Relaxed structures: I41/a CaZnF4(112) on P41212 TeO2(110)

1 cell of CaZnF4(112) on 1 of TeO2(110), with [11-1] along [1-10]; the film is strained by +2.6% and +2.4% in the plane and −3.0% along its normal. The learned potential PET-MAD placed the film on the substrate, for up to three pairs of terminations. DFT then relaxed up to 6 Å on each side of the interface, with the rest of the substrate held and the rest of the film rigid, and the same atoms of each slab alone.

The strained slab of I41/a CaZnF4(112) alone (12 Ca, 48 F and 12 Zn atoms), relaxed in r2SCAN+rVV10:
72
Lattice="6.7541 0 0 0 7.6001 0 0 0 30.72" pbc="T T F"
F 6.343 3.321 6.73
F 6.501 0.347 7.171
F 2.512 1.752 7.495
F 2.431 6.028 7.462
Zn 1.495 0.125 7.819
Ca 5.02 1.971 7.851
Ca 1.355 3.859 7.87
F 3.825 3.958 8.209
Zn 4.485 5.732 8.334
F 6.397 5.407 8.65
F 4.25 7.572 8.73
F 0.148 2.31 9.15
F 1.524 7.397 9.744
F 1.797 4.324 10.079
F 4.315 2.234 10.212
F 4.426 5.586 10.492
Zn 3.502 3.865 10.812
Ca 3.471 0.169 10.907
Ca 0.185 5.855 10.857
Zn 0.044 2.019 11.04
F 5.894 0.323 11.288
F 1.893 1.784 11.631
F 6.246 3.775 11.651
F 2.155 6.199 12.051
F 3.591 3.663 12.72
F 3.871 0.507 13.128
F 6.303 6.094 13.132
F 6.637 1.861 13.527
Zn 5.663 0.201 13.79
Ca 2.277 2.089 13.877
Ca 5.602 3.971 13.872
Zn 2.219 5.859 13.956
F 1.243 4.202 14.224
F 4.01 5.555 14.618
F 1.569 7.565 14.614
F 4.285 2.399 15.026
F 5.72 7.463 15.696
F 1.678 2.294 16.107
F 6 4.307 16.103
F 2.012 5.661 16.502
Ca 0.977 0.171 16.847
Zn 1.038 4.001 16.765
Zn 4.348 2.059 16.931
Ca 4.406 5.889 16.852
F 3.372 0.401 17.199
F 6.139 1.755 17.593
F 3.698 3.764 17.589
F 6.413 6.199 18.001
F 1.095 3.663 18.671
F 1.361 0.483 19.092
F 3.754 6.085 19.066
F 4.113 1.94 19.429
Zn 3.213 0.241 19.685
Ca 6.539 2.096 19.817
Ca 3.067 4.004 19.871
Zn 6.504 6.002 19.92
F 5.575 4.279 20.227
F 5.682 0.033 20.502
F 1.454 5.526 20.645
F 1.728 2.466 20.99
F 3.106 7.538 21.573
F 5.761 2.292 21.993
F 3.609 4.453 22.079
Zn 5.524 4.132 22.388
F 6.186 5.907 22.504
Ca 4.985 0.291 22.872
Zn 1.746 2.14 22.924
Ca 1.9 6.001 22.857
F 0.725 0.51 23.235
F 0.814 3.838 23.285
F 3.503 1.903 23.555
F 3.666 6.54 24.006

The interface (12 Ca, 48 F, 48 O, 24 Te and 12 Zn atoms), relaxed in r2SCAN+rVV10:
144
Lattice="6.7541 0 0 0 7.6001 0 0 0 53.76" pbc="T T F"
O 5.139 2.938 7.103
Te 3.637 2.231 7.799
Te 6.246 7.58 7.908
O 4.346 0.399 8.105
O 0.322 1.213 9.025
O 6.204 6.059 8.975
O 3.799 2.478 9.708
O 2.92 5.314 9.812
O 1.272 3.252 10.58
O 5.357 4.215 10.833
Te 3.271 3.938 10.959
Te 0.089 1.886 11.099
Te 6.542 5.653 11.056
Te 3.306 7.555 11.229
O 1.258 0.441 11.529
O 5.351 7.076 11.457
O 3.745 1.356 12.448
O 2.918 6.146 12.446
O 0.411 2.395 13.113
O 6.377 5.246 13.156
O 4.713 3.311 14.07
O 2.041 4.289 14.07
Te 0 3.8 14.323
Te 3.531 1.9 14.477
Te 3.223 5.7 14.477
Te 0 0 14.631
O 4.713 0.489 14.884
O 2.041 7.111 14.884
O 0.407 1.411 15.813
O 6.347 6.189 15.813
O 3.784 2.389 16.518
O 2.97 5.211 16.518
O 1.336 3.311 17.447
O 5.418 4.289 17.447
Te 3.377 3.8 17.7
Te 0.154 1.9 17.854
Te 6.6 5.7 17.854
Te 3.377 0 18.008
O 1.336 0.489 18.261
O 5.418 7.111 18.261
O 3.784 1.411 19.19
O 2.97 6.189 19.19
O 0.407 2.389 19.895
O 6.347 5.211 19.895
O 4.713 3.311 20.824
O 2.041 4.289 20.824
Te 0 3.8 21.077
Te 3.531 1.9 21.231
Te 3.223 5.7 21.231
Te 0 0 21.386
O 4.713 0.489 21.639
O 2.041 7.111 21.639
O 0.387 1.472 22.511
O 6.334 6.262 22.674
O 3.833 2.339 23.248
O 3.023 5.174 23.26
O 5.54 4.232 24.176
O 1.412 3.285 24.27
Te 3.465 3.752 24.444
Te 0.214 1.869 24.615
Te 6.654 5.691 24.634
O 1.41 0.431 24.786
Te 3.468 0.171 24.902
O 5.429 6.949 25.302
O 3.848 1.667 25.857
O 2.801 6.679 26.457
O 0.511 2.184 26.664
O 6.462 4.93 26.742
O 2.496 4.092 27.107
Te 0.685 3.714 27.727
Te 3.363 5.659 27.928
O 1.796 5.741 28.933
F 3.676 0.035 29.258
F 3.637 3.152 29.802
F 6.029 5.085 30.028
F 6.469 1.732 30.197
Zn 5.384 3.325 30.549
Ca 2.186 1.502 30.554
Ca 5.441 7.233 30.64
Zn 1.862 5.383 30.836
F 1.015 7.144 31.153
F 1.393 3.575 31.319
F 3.708 5.794 31.377
F 4.117 1.238 31.744
F 5.485 3.713 32.43
F 1.575 1.347 32.874
F 5.769 6.888 32.865
F 1.726 5.494 33.168
Zn 0.838 7.232 33.441
Ca 0.73 3.393 33.56
Ca 4.182 5.291 33.557
Zn 4.068 1.517 33.677
F 3.156 3.206 33.933
F 5.886 1.797 34.292
F 3.437 7.386 34.279
F 6.163 4.941 34.7
F 0.845 7.476 35.369
F 1.125 3.033 35.777
F 3.557 5.045 35.781
F 3.891 1.678 36.176
Zn 2.917 3.338 36.438
Ca 6.285 1.45 36.526
Ca 2.856 7.169 36.521
Zn 6.227 5.28 36.605
F 5.251 6.938 36.873
F 5.577 3.575 37.263
F 1.264 5.584 37.267
F 1.538 1.141 37.675
F 2.974 3.676 38.344
F 5.686 1.246 38.756
F 3.254 6.833 38.752
F 6.02 5.478 39.151
Zn 5.046 7.138 39.413
Ca 4.985 3.369 39.496
Ca 1.66 5.25 39.501
Zn 1.602 1.48 39.58
F 0.626 3.138 39.848
F 3.393 1.784 40.242
F 0.952 7.375 40.238
F 3.667 4.941 40.65
F 5.103 7.476 41.319
F 5.37 3.057 41.741
F 1.008 5.055 41.715
F 1.367 1.6 42.078
Zn 0.467 3.298 42.334
Ca 3.793 1.443 42.466
Ca 0.321 7.136 42.52
Zn 3.758 5.138 42.569
F 2.829 6.861 42.876
F 2.936 3.506 43.15
F 5.462 5.614 43.293
F 5.737 1.074 43.639
F 0.36 3.602 44.222
F 3.015 1.247 44.642
F 0.863 6.686 44.728
Zn 2.778 7.008 45.037
F 3.44 5.232 45.153
Ca 2.239 3.248 45.521
Ca 5.908 5.139 45.505
Zn 5.754 1.399 45.572
F 4.733 3.03 45.884
F 4.822 7.301 45.934
F 0.757 1.636 46.204
F 0.92 4.6 46.655
